Relaxed structures from a DFT study of the intrinsic stacking fault on (111) in a random zinc-blende GaAs0.5P0.5 alloy

They can include metastable forms and reference structures, such as a clean host or a free molecule. Learned potentials proposed many of the starting structures, and made any amorphous part.

The alloy (36 As, 72 Ga and 36 P atoms), relaxed in r2SCAN:
144
Lattice="11.7902 -6.8071 0 0 13.6142 0 -1.965 1.1345 19.2861" pbc="T T T"
Ga 0.007 2.272 0.344
Ga 9.815 5.69 0.34
Ga 7.916 -4.571 0.426
Ga 9.823 -1.219 0.377
Ga 1.911 -1.1 0.447
Ga 3.886 2.313 0.376
Ga 7.897 2.298 0.396
Ga 11.729 2.281 0.433
Ga 2.028 5.645 0.366
Ga 5.889 -1.141 0.502
Ga 5.91 5.751 0.456
Ga 3.934 9.012 0.456
As 9.791 -1.144 2.824
As -0.003 2.253 2.801
As 3.941 2.263 2.825
As 7.852 2.269 2.849
As 2.006 5.704 2.814
As 9.813 5.679 2.797
P 0.01 9.085 2.805
P 3.948 9.073 2.845
P 7.828 9.068 2.816
P 1.985 12.455 2.826
P 5.871 -1.168 2.877
P 5.897 5.725 2.851
Ga 9.765 -3.45 3.611
Ga 3.927 -0.051 3.647
Ga 1.965 3.416 3.638
Ga 9.879 3.383 3.618
Ga 7.824 6.846 3.649
Ga 0.001 6.853 3.591
Ga 1.971 10.194 3.562
Ga 5.895 10.198 3.634
Ga 0.053 13.562 3.608
Ga 7.784 -0.033 3.68
Ga 5.891 3.488 3.663
Ga 3.983 6.853 3.682
As 9.771 -3.413 6.04
P 3.963 0.001 6.019
P 5.887 3.422 6.038
As 0.009 6.812 6.026
P 7.816 6.822 6.021
As 1.988 10.204 6.014
P 5.899 10.203 6.022
As 0.007 13.59 6.045
P 7.805 -0.005 6.051
As 2.011 3.407 6.063
As 9.809 3.409 6.05
P 3.971 6.816 6.063
Ga 3.985 -2.241 6.781
Ga 2.025 1.096 6.835
Ga 9.762 1.096 6.814
Ga 5.882 1.163 6.821
Ga -0.009 4.514 6.832
Ga 7.8 4.582 6.796
Ga 9.767 7.898 6.824
Ga 5.897 7.962 6.841
Ga 7.787 -2.24 6.854
Ga 4 4.581 6.875
Ga 2.027 7.918 6.869
Ga 0.013 11.317 6.925
As 3.942 -2.274 9.222
P 7.829 -2.263 9.229
P 5.877 1.143 9.206
As 9.824 1.123 9.245
As 7.833 4.551 9.241
P 1.995 7.944 9.237
P 5.891 7.941 9.221
As 1.989 1.128 9.274
As 0.008 4.549 9.262
P 3.96 4.559 9.255
As 9.801 7.926 9.259
P 0.017 11.318 9.295
Ga 9.769 -1.17 10.05
Ga 5.924 -1.095 10.012
Ga 7.802 2.239 10.007
Ga 2.024 5.71 10.014
Ga 3.954 9.031 9.999
Ga 7.794 9.108 10.018
Ga -0.007 2.27 10.095
Ga 3.982 2.304 10.059
Ga 9.858 5.625 10.081
Ga 5.857 5.723 10.073
Ga 0.056 9.068 10.061
Ga 1.944 12.446 10.091
P 3.924 2.274 12.433
As 7.844 2.277 12.443
P 5.887 5.681 12.449
P 9.838 5.666 12.44
P 0.009 9.088 12.437
As 3.927 9.074 12.445
As 5.876 -1.116 12.459
As 9.833 -1.143 12.494
P 0.003 2.242 12.461
As 1.99 5.678 12.455
As 7.869 9.063 12.462
P 1.941 12.488 12.456
Ga 3.87 0.032 13.244
Ga 1.96 3.352 13.199
Ga 5.843 3.438 13.212
Ga 9.865 3.43 13.192
Ga 7.865 6.738 13.221
Ga 1.922 10.24 13.217
Ga -0.012 13.607 13.199
Ga 5.895 -3.401 13.319
Ga 9.883 -3.445 13.316
Ga 7.851 0 13.332
Ga 3.982 6.796 13.313
Ga 0.023 6.866 13.291
As 0.006 0.011 15.643
P 3.944 -0.011 15.62
As 1.962 3.411 15.641
As 5.886 3.402 15.649
As 9.828 3.379 15.634
P 5.903 -3.392 15.685
P 9.817 -3.389 15.689
P 7.857 -0.039 15.687
P 0.008 6.8 15.668
P 3.932 6.837 15.679
As 7.845 6.83 15.675
As 1.986 10.195 15.655
Ga 3.978 -2.239 16.434
Ga 5.888 1.077 16.417
Ga 9.823 1.071 16.427
Ga 9.836 -5.615 16.508
Ga 7.854 -2.288 16.47
Ga 2.031 1.107 16.452
Ga 7.866 4.534 16.517
Ga -0.043 4.558 16.463
Ga 3.93 4.609 16.452
Ga 1.965 7.893 16.493
Ga 5.839 7.988 16.502
Ga 0.005 11.337 16.483
P 9.812 -5.658 18.885
P 7.869 -2.314 18.864
As 1.956 1.136 18.899
As 5.89 1.121 18.872
As 9.832 1.113 18.874
P -0.016 4.546 18.85
As 3.933 4.595 18.895
P 7.86 4.56 18.893
P 1.99 7.929 18.887
P 5.894 7.955 18.891
As -0.013 11.341 18.927
As 3.948 11.328 18.899

The alloy (36 As, 72 Ga and 36 P atoms), relaxed in r2SCAN:
144
Lattice="11.7902 -6.8071 0 0 13.6142 0 0 -2.269 19.286" pbc="T T T"
Ga 7.923 -4.571 0.44
Ga 11.784 -4.528 0.351
Ga 9.825 -1.224 0.393
Ga 1.9 -1.101 0.381
Ga 5.894 -1.138 0.422
Ga 3.888 2.32 0.368
Ga 11.723 2.283 0.385
Ga 2.017 5.643 0.415
Ga 9.808 5.685 0.409
Ga 3.934 9.016 0.435
Ga 7.9 2.303 0.465
Ga 5.917 5.743 0.456
P 7.855 -4.573 2.837
As 11.761 -4.527 2.808
As 9.813 -1.153 2.847
As 1.947 -1.149 2.825
As 3.953 2.312 2.815
As 11.768 2.269 2.826
P 2.002 5.678 2.795
P 5.919 5.698 2.846
P 9.778 5.67 2.806
P 3.966 9.033 2.819
As 5.912 -1.151 2.857
P 7.864 2.305 2.857
Ga 11.715 -6.839 3.601
Ga 5.909 -3.474 3.641
Ga 3.926 0.018 3.631
Ga 1.964 3.459 3.609
Ga 0.061 6.769 3.599
Ga 3.944 6.79 3.585
Ga 7.863 6.81 3.641
Ga 2.026 10.148 3.597
Ga 9.751 -3.442 3.686
Ga 7.863 0.073 3.679
Ga 9.78 3.446 3.653
Ga 5.946 3.459 3.655
As 11.73 -6.81 6.033
P 5.934 -3.411 6.015
P 7.857 0.016 6.048
As 11.777 -0.003 6.039
As 1.97 3.41 6.038
P 5.936 3.416 6.046
P 9.779 3.423 6.023
As 3.954 6.799 6.03
P 7.865 6.805 6.026
As 1.977 10.182 6.038
P 9.77 -3.414 6.056
As 3.978 0.005 6.059
Ga 3.995 -2.31 6.827
Ga 11.723 -2.308 6.821
Ga 7.848 -2.245 6.824
Ga 1.954 1.108 6.829
Ga 9.772 1.179 6.792
Ga 11.737 4.498 6.812
Ga 7.859 4.561 6.838
Ga 5.951 7.968 6.792
Ga 9.752 -5.644 6.864
Ga 5.966 1.182 6.869
Ga 3.995 4.511 6.871
Ga 1.975 7.912 6.926
P 9.793 -5.664 9.236
P 7.84 -2.261 9.208
As 11.786 -2.277 9.249
P 5.923 1.16 9.249
As 9.799 1.151 9.238
P 3.96 4.544 9.239
P 7.853 4.541 9.217
As 11.767 4.525 9.25
As 5.905 7.939 9.231
As 3.953 -2.273 9.268
As 1.971 1.149 9.26
P 1.979 7.917 9.296
Ga 7.888 -4.497 10.019
Ga 9.765 -1.161 10.006
Ga 3.989 2.309 10.013
Ga 5.919 5.627 10.003
Ga 9.76 5.704 10.015
Ga 11.734 -4.572 10.053
Ga 1.958 -1.132 10.091
Ga 5.945 -1.097 10.057
Ga 7.82 2.322 10.068
Ga 2.019 5.667 10.062
Ga 0.031 9.031 10.079
Ga 3.906 9.046 10.094
P 5.889 -1.132 12.432
As 9.809 -1.13 12.441
P 7.851 2.276 12.446
P 1.973 5.683 12.439
As 5.896 5.664 12.447
P 0.013 9.066 12.439
As 7.844 -4.524 12.464
P 1.97 -1.162 12.457
As 0.011 2.258 12.496
As 3.959 2.274 12.453
As 9.839 5.655 12.46
P 3.907 9.083 12.46
Ga 5.839 -3.373 13.247
Ga 3.925 -0.049 13.196
Ga 7.808 0.034 13.206
Ga 9.829 3.331 13.217
Ga 0.036 6.831 13.196
Ga 3.89 6.832 13.214
Ga 1.95 10.204 13.197
Ga 9.818 -3.406 13.332
Ga 0.06 -0.044 13.318
Ga 5.949 3.39 13.321
Ga 1.99 3.461 13.291
Ga 7.865 6.802 13.318
P 5.915 -3.411 15.623
As 3.925 0.019 15.638
As 7.853 0.003 15.642
As 11.783 -0.025 15.64
As 3.953 6.783 15.65
As 1.962 10.227 15.639
P 11.781 -6.791 15.692
P 9.823 -3.441 15.686
P 1.974 3.396 15.668
P 5.898 3.433 15.692
As 9.806 3.425 15.671
P 7.872 6.813 15.683
Ga 3.993 -2.289 16.431
Ga 7.863 -2.315 16.419
Ga 0.001 4.469 16.43
Ga 5.947 7.966 16.422
Ga 9.816 -5.689 16.468
Ga 9.82 1.138 16.528
Ga 1.919 1.159 16.472
Ga 5.901 1.201 16.457
Ga 3.926 4.483 16.505
Ga 7.809 4.582 16.515
Ga 11.785 4.598 16.512
Ga 1.972 7.931 16.46
P 9.828 -5.713 18.862
As 3.915 -2.256 18.869
As 7.875 -2.263 18.876
P 1.942 1.148 18.863
As 5.91 1.184 18.902
P 9.808 1.166 18.909
As 0.008 4.506 18.877
P 3.948 4.514 18.904
P 7.867 4.55 18.909
P 11.751 4.557 18.892
As 1.953 7.932 18.895
As 5.922 7.913 18.881

The alloy (36 As, 72 Ga and 36 P atoms), relaxed in r2SCAN:
144
Lattice="11.7902 -6.8071 0 0 13.6142 0 1.965 1.1345 19.286" pbc="T T T"
Ga 11.785 -4.534 0.416
Ga 3.881 2.313 0.369
Ga 7.909 2.301 0.384
Ga 11.721 2.279 0.404
Ga 2.009 5.647 0.371
Ga 9.816 5.691 0.424
Ga 5.92 5.756 0.37
Ga 3.926 9.018 0.418
Ga 7.932 9.043 0.442
Ga 1.897 12.518 0.384
Ga 9.831 -1.222 0.459
Ga 5.898 -1.137 0.48
P 11.748 -4.54 2.811
P 5.927 -1.168 2.848
P 9.805 -1.185 2.849
As 3.915 2.257 2.816
As 7.886 2.255 2.83
As 1.945 5.675 2.821
As 5.93 5.725 2.817
P 9.821 5.708 2.833
P 3.957 9.075 2.797
P 7.893 9.08 2.836
As 1.945 12.489 2.826
As 11.766 2.265 2.854
Ga 9.826 -3.414 3.647
Ga 3.986 -0.053 3.611
Ga 7.873 -0.061 3.648
Ga 1.895 3.366 3.61
Ga 5.9 3.422 3.614
Ga 11.739 6.847 3.644
Ga 3.934 6.86 3.616
Ga 2.021 10.179 3.599
Ga 5.912 10.184 3.567
Ga 11.711 -0.04 3.668
Ga 9.819 3.487 3.684
Ga 7.919 6.857 3.671
P 9.829 -3.41 6.03
As 3.94 -0.025 6.047
P 7.9 -0.002 6.02
P 11.734 -0.009 6.044
As 1.906 3.398 6.039
As 5.946 3.409 6.047
As 3.939 6.813 6.043
P 11.74 6.824 6.018
As 1.95 10.21 6.037
As 5.922 10.198 6.018
P 9.818 3.423 6.051
P 7.904 6.817 6.057
Ga 7.914 -2.242 6.787
Ga 1.905 1.092 6.816
Ga 5.959 1.099 6.829
Ga 9.815 1.16 6.823
Ga 3.923 4.509 6.828
Ga 11.735 4.583 6.792
Ga 1.897 7.902 6.815
Ga 9.824 7.962 6.846
Ga 11.716 -2.239 6.859
Ga 7.928 4.584 6.876
Ga 5.962 7.915 6.875
Ga 3.943 11.313 6.92
As 7.868 -2.274 9.227
P 11.755 -2.262 9.231
P 9.804 1.141 9.207
As 11.762 4.551 9.238
As 1.959 7.931 9.245
P 5.924 7.944 9.242
P 9.817 7.94 9.223
As 1.936 1.118 9.253
As 5.916 1.13 9.269
As 3.936 4.548 9.259
P 7.885 4.56 9.255
P 3.945 11.317 9.292
Ga 11.722 -4.506 10.016
Ga 9.851 -1.096 10.015
Ga 11.73 2.239 10.006
Ga 1.908 5.636 10.047
Ga 5.951 5.71 10.017
Ga 7.883 9.031 10.005
Ga 5.87 -1.165 10.091
Ga 3.919 2.269 10.091
Ga 7.909 2.304 10.06
Ga 9.785 5.721 10.072
Ga 3.983 9.068 10.061
Ga 1.997 12.431 10.077
P 7.855 2.274 12.435
As 11.777 2.274 12.441
P 9.82 5.678 12.449
P 3.942 9.088 12.439
As 7.864 9.074 12.449
P 1.983 12.471 12.437
As 11.803 -4.55 12.46
P 5.872 -1.122 12.458
As 9.809 -1.117 12.46
P 3.933 2.243 12.458
As 1.977 5.663 12.491
As 5.924 5.68 12.458
Ga 3.916 -0.003 13.202
Ga 7.805 0.032 13.246
Ga 5.887 3.353 13.196
Ga 9.777 3.435 13.214
Ga 11.799 6.737 13.211
Ga 2.005 10.236 13.192
Ga 5.857 10.242 13.213
Ga 9.832 -3.4 13.323
Ga 11.784 -0.003 13.329
Ga 2.023 3.363 13.318
Ga 7.917 6.797 13.318
Ga 3.952 6.864 13.292
As 3.927 0.019 15.647
P 7.88 -0.011 15.622
As 5.882 3.414 15.636
As 1.96 10.183 15.635
As 5.918 10.196 15.648
P 9.841 -3.39 15.691
P 11.787 -0.044 15.684
P 1.951 3.42 15.694
As 9.821 3.399 15.651
P 3.929 6.795 15.67
P 7.865 6.838 15.685
As 11.779 6.832 15.662
Ga 7.914 -2.241 16.433
Ga 5.964 1.108 16.44
Ga 9.829 1.073 16.425
Ga 7.858 4.6 16.438
Ga 1.954 7.874 16.43
Ga 11.789 -2.282 16.49
Ga 1.96 1.201 16.52
Ga 11.794 4.548 16.519
Ga 3.877 4.554 16.478
Ga 5.885 7.892 16.481
Ga 9.784 7.989 16.5
Ga 3.932 11.336 16.462
As 7.89 -2.29 18.896
P 11.807 -2.302 18.893
As 5.89 1.138 18.882
As 9.844 1.116 18.884
P 1.927 1.164 18.904
P 3.896 4.541 18.87
As 7.863 4.582 18.875
P 11.79 4.582 18.898
As 1.955 7.913 18.878
P 5.903 7.927 18.869
P 9.851 7.961 18.888
As 3.908 11.339 18.898

The alloy (36 As, 72 Ga and 36 P atoms), relaxed in r2SCAN:
144
Lattice="11.7902 -6.8071 0 0 13.6142 0 0 -2.269 19.2862" pbc="T T T"
Ga 1.9 1.169 0.323
Ga 9.798 -5.662 0.397
Ga 11.771 -2.334 0.354
Ga 5.905 1.147 0.394
Ga 9.834 1.204 0.371
Ga 3.871 4.553 0.35
Ga 7.897 4.584 0.433
Ga 11.736 4.583 0.353
Ga 2.021 7.905 0.406
Ga 5.904 7.875 0.421
Ga 3.947 -2.276 0.459
Ga 7.929 -2.307 0.451
P 9.769 -5.661 2.796
P 3.961 -2.306 2.83
P 7.861 -2.302 2.837
As 11.762 -2.284 2.807
As 1.949 1.121 2.773
As 5.921 1.127 2.837
As 9.823 1.15 2.823
As 11.774 4.544 2.802
As 3.949 4.562 2.8
P 7.861 4.578 2.832
P 2.007 7.949 2.782
P 5.908 7.948 2.815
Ga 11.711 -6.763 3.586
Ga 5.913 -3.418 3.613
Ga 3.929 -0.064 3.597
Ga 1.977 3.401 3.619
Ga 0.071 6.847 3.586
Ga 7.848 6.819 3.63
Ga 3.945 6.868 3.592
Ga 2.009 10.182 3.571
Ga 9.766 -3.442 3.657
Ga 7.877 -0.078 3.667
Ga 5.949 3.437 3.668
Ga 9.767 3.446 3.665
As 11.731 -6.799 6.031
P 5.936 -3.4 6.008
P 9.774 -3.413 6.044
As 3.972 -0.01 6.042
P 7.861 -0.014 6.05
As 11.779 0.008 6.037
P 9.771 3.417 6.04
As 3.956 6.812 6.043
P 7.861 6.811 6.028
As 1.967 10.187 6.027
As 1.98 3.396 6.054
P 5.938 3.41 6.062
Ga 3.991 -2.314 6.829
Ga 7.852 -2.258 6.843
Ga 11.728 -2.307 6.81
Ga 1.959 1.097 6.844
Ga 9.768 1.169 6.8
Ga 11.73 4.503 6.812
Ga 7.856 4.565 6.847
Ga 5.953 7.981 6.797
Ga 9.752 -5.639 6.863
Ga 5.965 1.164 6.859
Ga 3.998 4.514 6.877
Ga 1.973 7.921 6.931
P 9.793 -5.664 9.235
P 7.843 -2.27 9.223
As 11.788 -2.276 9.242
P 5.923 1.15 9.243
As 9.795 1.144 9.245
P 3.961 4.543 9.244
P 7.851 4.54 9.225
As 5.907 7.942 9.237
As 3.951 -2.278 9.27
As 1.976 1.14 9.27
As 11.765 4.527 9.251
P 1.977 7.92 9.3
Ga 11.736 -4.572 10.046
Ga 7.891 -4.503 10.032
Ga 9.768 -1.166 10.014
Ga 3.993 2.306 10.013
Ga 5.918 5.63 10.008
Ga 9.758 5.705 10.017
Ga 1.957 -1.138 10.099
Ga 5.944 -1.102 10.059
Ga 7.816 2.318 10.068
Ga 2.018 5.668 10.062
Ga 0.028 9.033 10.08
Ga 3.906 9.046 10.099
P 5.888 -1.131 12.434
As 9.814 -1.128 12.448
P 7.849 2.275 12.446
P 1.974 5.69 12.44
P 0.012 9.072 12.441
As 7.846 -4.522 12.476
P 1.968 -1.16 12.464
As 0.012 2.263 12.49
As 3.96 2.274 12.455
As 5.896 5.67 12.453
As 9.835 5.661 12.461
P 3.904 9.089 12.464
Ga 5.838 -3.372 13.249
Ga 3.925 -0.051 13.202
Ga 7.809 0.032 13.21
Ga 9.826 3.335 13.214
Ga 0.04 6.838 13.201
Ga 3.89 6.838 13.218
Ga 1.948 10.207 13.207
Ga 9.823 -3.405 13.338
Ga 0.056 -0.039 13.315
Ga 5.949 3.392 13.321
Ga 1.991 3.465 13.286
Ga 7.863 6.805 13.331
P 5.914 -3.418 15.624
As 3.922 0.006 15.644
As 7.854 -0.009 15.646
As 11.788 -0.018 15.646
P 11.774 -6.788 15.689
P 9.832 -3.445 15.692
P 1.972 3.395 15.663
P 5.896 3.427 15.691
As 9.802 3.427 15.666
As 3.954 6.788 15.655
P 7.871 6.809 15.699
As 1.958 10.23 15.652
Ga 3.997 -2.301 16.441
Ga 7.867 -2.332 16.415
Ga 5.898 1.19 16.445
Ga 0.007 4.478 16.427
Ga 5.947 7.967 16.433
Ga 9.816 -5.689 16.478
Ga 9.818 1.143 16.515
Ga 1.914 1.156 16.459
Ga 3.923 4.487 16.489
Ga 7.806 4.573 16.513
Ga 11.776 4.606 16.505
Ga 1.977 7.938 16.47
P 1.938 1.144 18.833
P 9.828 -5.705 18.864
As 3.918 -2.268 18.871
As 7.879 -2.289 18.858
As 5.903 1.174 18.874
P 9.809 1.174 18.88
As 0.012 4.522 18.863
P 3.946 4.522 18.869
P 7.865 4.543 18.896
P 11.742 4.568 18.871
As 1.957 7.945 18.897
As 5.925 7.92 18.885

The alloy (36 As, 72 Ga and 36 P atoms), relaxed in r2SCAN:
144
Lattice="11.7902 -6.8071 0 0 13.6142 0 1.965 1.1345 19.2861" pbc="T T T"
Ga 1.894 1.166 0.334
Ga 3.863 4.553 0.341
Ga 7.934 -2.308 0.448
Ga 11.769 -2.327 0.356
Ga 5.903 1.135 0.385
Ga 9.841 1.204 0.375
Ga 7.906 4.588 0.421
Ga 11.735 4.59 0.367
Ga 2.013 7.903 0.431
Ga 5.906 7.868 0.406
Ga 9.804 7.95 0.412
Ga 3.941 11.338 0.44
P 7.869 -2.305 2.833
As 11.76 -2.272 2.81
As 1.94 1.116 2.789
As 5.917 1.11 2.825
As 9.833 1.152 2.829
As 3.936 4.563 2.785
P 7.878 4.585 2.813
As 11.772 4.555 2.82
P 1.995 7.946 2.815
P 5.915 7.938 2.794
P 9.778 7.948 2.818
P 3.955 11.308 2.804
Ga 3.922 -0.078 3.597
Ga 1.966 3.403 3.618
Ga 5.957 3.439 3.585
Ga 7.847 6.818 3.638
Ga 3.956 6.869 3.584
Ga 2.011 10.195 3.574
Ga 5.904 10.188 3.558
Ga 9.778 -3.442 3.66
Ga 7.887 -0.076 3.655
Ga 11.848 0.034 3.653
Ga 9.768 3.444 3.675
Ga 11.711 6.851 3.652
P 9.822 -3.411 6.047
As 3.926 -0.029 6.045
P 7.906 -0.009 6.034
P 11.758 0.006 6.041
As 5.953 3.409 6.035
As 3.946 6.813 6.03
P 7.889 6.81 6.044
P 11.733 6.825 6.032
As 1.941 10.215 6.028
As 5.92 10.2 6.021
As 1.925 3.402 6.053
P 9.807 3.414 6.055
Ga 7.91 -2.245 6.807
Ga 11.725 -2.232 6.847
Ga 1.901 1.092 6.827
Ga 5.957 1.096 6.819
Ga 9.824 1.157 6.829
Ga 3.939 4.514 6.836
Ga 11.726 4.58 6.795
Ga 1.913 7.909 6.823
Ga 9.811 7.958 6.847
Ga 7.924 4.582 6.883
Ga 5.96 7.916 6.878
Ga 3.935 11.311 6.921
As 7.868 -2.274 9.243
P 11.759 -2.258 9.224
P 9.812 1.139 9.213
As 11.76 4.549 9.242
P 5.926 7.945 9.246
P 9.811 7.938 9.224
As 1.937 1.121 9.26
As 5.915 1.131 9.262
As 3.946 4.551 9.265
P 7.886 4.56 9.259
As 1.969 7.936 9.251
P 3.943 11.318 9.293
Ga 11.718 -4.504 10.011
Ga 9.856 -1.097 10.021
Ga 11.735 2.238 10.013
Ga 1.912 5.637 10.044
Ga 5.956 5.713 10.025
Ga 7.882 9.029 10.014
Ga 5.867 -1.162 10.094
Ga 3.922 2.27 10.095
Ga 7.91 2.301 10.057
Ga 9.784 5.721 10.077
Ga 3.988 9.072 10.068
Ga 1.995 12.432 10.079
P 7.852 2.27 12.433
As 11.776 2.273 12.447
P 3.939 9.09 12.444
P 1.976 12.47 12.439
As 11.796 -4.552 12.456
P 5.867 -1.123 12.46
As 9.809 -1.12 12.467
P 3.932 2.241 12.461
As 1.976 5.662 12.488
As 5.924 5.677 12.464
P 9.813 5.677 12.453
As 7.858 9.069 12.459
Ga 3.911 -0.006 13.206
Ga 7.802 0.03 13.246
Ga 5.888 3.35 13.202
Ga 9.773 3.433 13.212
Ga 11.792 6.737 13.213
Ga 2.003 10.238 13.199
Ga 5.853 10.243 13.22
Ga 9.828 -3.405 13.328
Ga 11.787 -0.005 13.335
Ga 2.019 3.362 13.312
Ga 7.913 6.794 13.33
Ga 3.953 6.866 13.29
P 7.881 -0.01 15.622
As 5.889 3.414 15.644
As 9.821 3.398 15.649
As 1.965 10.194 15.644
P 9.839 -3.396 15.695
As 3.923 0.02 15.651
P 11.8 -0.04 15.691
P 1.95 3.422 15.686
P 3.937 6.799 15.666
P 7.862 6.835 15.7
As 11.771 6.832 15.664
As 5.92 10.198 15.657
Ga 7.915 -2.24 16.431
Ga 5.961 1.106 16.435
Ga 9.836 1.074 16.414
Ga 1.973 7.884 16.426
Ga 11.784 -2.285 16.479
Ga 1.952 1.204 16.506
Ga 11.788 4.547 16.515
Ga 3.878 4.558 16.46
Ga 7.865 4.596 16.45
Ga 5.885 7.896 16.491
Ga 9.776 7.982 16.509
Ga 3.94 11.341 16.475
P 3.897 4.544 18.834
P 13.706 -5.642 18.873
As 7.892 -2.292 18.881
P 11.796 -2.305 18.868
As 5.875 1.137 18.864
As 9.85 1.114 18.856
As 7.868 4.575 18.88
P 11.781 4.576 18.881
As 1.979 7.927 18.862
P 5.903 7.929 18.871
P 9.838 7.949 18.89
As 3.914 11.343 18.903

The alloy (36 As, 72 Ga and 36 P atoms), relaxed in r2SCAN:
144
Lattice="11.7902 -6.8071 0 0 13.6142 0 -1.965 1.1345 19.2862" pbc="T T T"
Ga 1.905 1.167 0.333
Ga -0.013 4.472 0.34
Ga 11.742 4.584 0.335
Ga 7.92 -2.307 0.439
Ga 5.899 1.142 0.403
Ga 9.834 1.196 0.362
Ga 3.87 4.562 0.359
Ga 7.893 4.585 0.424
Ga 2.029 7.904 0.426
Ga 5.896 7.875 0.427
Ga 9.801 7.943 0.39
Ga 3.947 -2.269 0.477
P 7.847 -2.301 2.821
As 1.955 1.119 2.789
As 5.911 1.122 2.849
As 9.822 1.139 2.811
As -0.016 4.524 2.786
As 3.945 4.577 2.812
P 7.855 4.58 2.817
P 2.021 7.948 2.809
P 5.894 7.947 2.825
P 9.773 7.938 2.786
As -0.008 11.353 2.776
P 3.96 11.32 2.853
Ga 9.767 -3.442 3.583
Ga 1.978 3.403 3.625
Ga 9.776 3.447 3.607
Ga 0.072 6.841 3.579
Ga 7.838 6.822 3.617
Ga 2.002 10.19 3.577
Ga 5.91 10.192 3.625
Ga -0.073 13.644 3.591
Ga 3.926 -0.058 3.658
Ga 7.873 -0.081 3.665
Ga 5.942 3.439 3.656
Ga 3.951 6.869 3.669
P 5.902 -3.407 6.025
As 9.777 -3.414 6.029
P 3.963 -0.001 6.036
P 7.821 -0.018 6.048
P 5.899 3.414 6.043
As 0.025 6.806 6.027
P 7.817 6.818 6.01
As 1.988 10.203 6.033
As -0.013 13.604 6.041
As 2.018 3.403 6.062
As 9.788 3.413 6.051
P 3.967 6.82 6.062
Ga 3.986 -2.243 6.797
Ga 2.018 1.094 6.837
Ga 9.771 1.092 6.808
Ga 5.893 1.155 6.823
Ga -0.004 4.508 6.835
Ga 7.796 4.587 6.818
Ga 9.756 7.903 6.835
Ga 5.899 7.962 6.834
Ga 7.796 -2.246 6.859
Ga 4.006 4.58 6.869
Ga 2.03 7.916 6.887
Ga 0 11.324 6.911
As 3.942 -2.274 9.236
P 7.83 -2.264 9.232
P 5.882 1.139 9.209
As 9.827 1.126 9.24
P 3.96 4.558 9.25
P 5.889 7.94 9.217
As 1.982 1.128 9.274
As 0.008 4.549 9.264
As 7.828 4.554 9.257
P 1.995 7.945 9.251
As 9.793 7.93 9.267
P 0.012 11.322 9.287
Ga 9.77 -1.168 10.048
Ga 5.928 -1.097 10.021
Ga 7.806 2.237 10.01
Ga 2.026 5.708 10.016
Ga 3.957 9.029 10.006
Ga 7.787 9.109 10.024
Ga -0.01 2.27 10.099
Ga 3.982 2.301 10.055
Ga 9.857 5.627 10.085
Ga 5.851 5.725 10.078
Ga 0.054 9.074 10.062
Ga 1.939 12.447 10.093
P 3.926 2.269 12.43
As 7.851 2.273 12.447
P 9.84 5.665 12.444
P 0.01 9.091 12.44
As 5.884 -1.12 12.468
As 9.839 -1.143 12.491
P 0.004 2.241 12.464
As 1.997 5.674 12.457
P 5.885 5.678 12.453
As 3.934 9.068 12.452
As 7.869 9.063 12.466
P 1.941 12.488 12.458
Ga 3.874 0.028 13.244
Ga 1.962 3.349 13.2
Ga 5.845 3.433 13.209
Ga 9.866 3.432 13.203
Ga 7.863 6.737 13.218
Ga 1.927 10.239 13.214
Ga -0.014 13.608 13.206
Ga 5.897 -3.405 13.332
Ga 9.883 -3.443 13.316
Ga 7.859 -0.002 13.338
Ga 3.983 6.793 13.326
Ga 0.027 6.866 13.286
P 3.947 -0.013 15.62
As 1.957 3.41 15.642
As 5.885 3.398 15.646
As 9.823 3.39 15.648
As 1.987 10.193 15.649
P 5.902 -3.396 15.699
P 9.809 -3.38 15.689
As -0.007 0.02 15.652
P 7.865 -0.037 15.694
P 0.006 6.799 15.663
P 3.927 6.832 15.696
As 7.836 6.835 15.67
Ga 3.977 -2.242 16.433
Ga 2.031 1.103 16.44
Ga 5.898 1.075 16.412
Ga 9.834 1.079 16.427
Ga 3.929 4.594 16.45
Ga 9.813 -5.6 16.501
Ga 7.849 -2.283 16.479
Ga 7.851 4.548 16.514
Ga -0.048 4.559 16.459
Ga 1.955 7.893 16.488
Ga 5.837 7.982 16.513
Ga 0.015 11.341 16.473
P -0.019 4.545 18.834
P 9.784 -5.64 18.865
P 7.862 -2.303 18.865
As 1.952 1.133 18.872
As 5.908 1.116 18.853
As 9.846 1.12 18.863
As 3.932 4.574 18.881
P 7.844 4.575 18.878
P 1.979 7.927 18.869
P 5.894 7.948 18.894
As 0.001 11.344 18.902
As 3.951 11.322 18.887
